Relaxed crystal structures

CaPt2 (P63/mmc), relaxed in r2SCAN:
{"group": "P6_3/mmc", "cell": {"a": 5.399, "c": 8.907}, "sites": [["Ca", "4f", "1/3", "2/3", 0.0651], ["Pt", "2a", 0, 0, 0], ["Pt", "6h", 0.8312, 0.6624, 0.25]]}

RaPt2 (Fd-3m), relaxed in r2SCAN:
{"group": "Fd-3m", "origin": 2, "cell": {"a": 8.117}, "sites": [["Ra", "8b", 0.375, 0.375, 0.375], ["Pt", "16c", 0, 0, 0]]}

BaPt2 (Fd-3m), relaxed in PBE:
{"group": "Fd-3m", "origin": 2, "cell": {"a": 8.039}, "sites": [["Ba", "8b", 0.375, 0.375, 0.375], ["Pt", "16c", 0, 0, 0]]}

AcPt2 (Fd-3m), relaxed in r2SCAN:
{"group": "Fd-3m", "origin": 2, "cell": {"a": 7.971}, "sites": [["Ac", "8b", 0.375, 0.375, 0.375], ["Pt", "16c", 0, 0, 0]]}

BaPt2 (P6/mmm), relaxed in r2SCAN:
{"group": "P6/mmm", "cell": {"a": 4.419, "c": 4.59}, "sites": [["Ba", "1a", 0, 0, 0], ["Pt", "2d", "1/3", "2/3", 0.5]]}

AcPt2 (P6/mmm), relaxed in r2SCAN:
{"group": "P6/mmm", "cell": {"a": 4.52, "c": 4.17}, "sites": [["Ac", "1a", 0, 0, 0], ["Pt", "2d", "1/3", "2/3", 0.5]]}

BaPt2 (P4332), relaxed in PBE:
{"group": "P4_332", "cell": {"a": 6.918}, "sites": [["Ba", "4a", 0.125, 0.125, 0.125], ["Pt", "8c", 0.4202, 0.4202, 0.4202]]}

ThPt2 (P6/mmm), relaxed in PBE:
{"group": "P6/mmm", "cell": {"a": 4.58, "c": 3.649}, "sites": [["Th", "1a", 0, 0, 0], ["Pt", "2d", "1/3", "2/3", 0.5]]}

AcPt2 (P6/mmm), relaxed in PBE:
{"group": "P6/mmm", "cell": {"a": 4.546, "c": 4.173}, "sites": [["Ac", "1a", 0, 0, 0], ["Pt", "2d", "1/3", "2/3", 0.5]]}
